Relaxed structures: In0.5625Al0.4375P/GaAs on GaAs(110)

Each layer is strained to the substrate's lattice, and an alloy is one quasirandom cell.

A superlattice of the two layers (Al14As32Ga32In18P32), relaxed in r2SCAN:
128
Lattice="7.9917 0 0 0 11.302 0 0 0 32.1619" pbc="T T T"
P 2.096 4.193 0.944
P 2.004 9.793 0.941
In 7.967 5.573 1.004
P 5.987 9.756 0.954
In 4.012 11.29 1.011
In 7.974 11.286 1.01
P 5.886 4.112 1.067
Al 4.011 5.558 1.057
P 7.894 1.47 3.049
In 2.063 8.402 3.044
In 2.056 2.801 3.076
Al 5.947 2.788 3.07
P 3.997 6.774 3.102
P 0.004 6.987 3.079
In 5.935 8.401 3.092
P 4.109 1.319 3.162
In 7.954 0.007 5.113
P 5.892 4.079 5.081
Al 4.03 5.536 5.133
In 7.955 5.541 5.122
P 2.103 9.948 5.052
Al 4.026 11.299 5.123
P 2.096 4.197 5.199
P 5.879 9.833 5.203
P 3.995 1.439 7.013
P 0 1.578 7.105
Al 2.044 2.802 7.091
Al 5.948 2.794 7.085
P 4.114 6.889 7.106
P 7.89 7.088 7.1
In 2.058 8.401 7.06
Al 5.947 8.398 7.09
P 2.104 4.174 9.014
P 5.978 9.738 9.02
In 4.026 0.009 9.108
In 7.951 0.008 9.096
P 5.879 4.062 9.113
Al 4.027 5.536 9.087
In 7.955 5.544 9.104
P 2.002 9.849 9.113
Al 5.947 2.795 11.146
P 3.999 6.762 11.136
P 7.888 1.477 11.153
In 2.052 2.808 11.163
P 0.004 6.961 11.19
In 2.06 8.393 11.158
In 5.94 8.393 11.164
P 4.112 1.332 11.268
P 2.101 9.959 13.143
Al 4.029 0.001 13.232
In 7.956 0.011 13.213
P 5.893 4.074 13.152
Al 4.028 5.536 13.182
P 2.095 4.186 13.295
In 7.954 5.543 13.258
P 5.887 9.836 13.263
Al 5.962 2.772 15.14
P 4.103 6.96 15.104
P 3.997 1.405 15.17
Al 2.031 2.777 15.18
In 2.039 8.441 15.157
Al 5.96 8.433 15.165
P -0.001 1.517 15.258
P 7.893 7.086 15.255
Ga 4.01 0.083 17.141
Ga 7.972 0.087 17.147
As 5.988 4.247 17.12
As 2 4.282 17.125
Ga 4.011 5.684 17.105
Ga 7.973 5.688 17.147
As 5.985 9.933 17.121
As 2 10.009 17.234
As 4 1.483 19.145
Ga 1.996 2.893 19.143
As 3.997 7.117 19.108
As 7.99 7.113 19.141
Ga 5.994 8.537 19.135
As 7.986 1.475 19.16
Ga 5.995 2.891 19.156
Ga 1.996 8.534 19.175
Ga -0.001 0.052 21.148
Ga 3.996 0.054 21.134
As 1.997 4.299 21.144
Ga 0 5.713 21.143
Ga 3.995 5.715 21.128
As 5.992 9.94 21.142
As 5.993 4.305 21.15
As 1.998 9.94 21.171
As 3.996 1.469 23.131
As 7.991 1.47 23.141
Ga 1.999 2.882 23.142
Ga 5.992 2.885 23.148
As 0 7.12 23.141
As 3.995 7.115 23.144
Ga 5.992 8.53 23.145
Ga 1.999 8.529 23.164
Ga 3.997 0.058 25.127
Ga 7.991 0.055 25.136
As 1.997 4.292 25.145
Ga 7.99 5.704 25.132
As 5.992 9.946 25.143
As 5.994 4.289 25.159
Ga 3.997 5.705 25.153
As 1.999 9.948 25.155
As 0 1.46 27.135
As 3.996 1.467 27.122
Ga 1.998 2.877 27.144
As 7.991 7.129 27.115
Ga 5.993 8.539 27.148
Ga 5.994 2.877 27.166
As 3.997 7.126 27.156
Ga 1.999 8.537 27.154
Ga 3.995 0.049 29.109
Ga 0.001 0.051 29.133
As 1.998 4.311 29.129
Ga 0 5.712 29.097
As 5.994 4.308 29.164
Ga 3.996 5.715 29.16
As 2.005 9.933 29.166
As 5.988 9.939 29.161
As 0 1.53 31.077
As 3.996 1.505 31.058
Ga 2.012 2.909 31.132
As 7.99 7.126 31.069
Ga 5.977 8.492 31.145
Ga 5.979 2.907 31.179
As 4.003 7.043 31.221
Ga 2.019 8.492 31.156
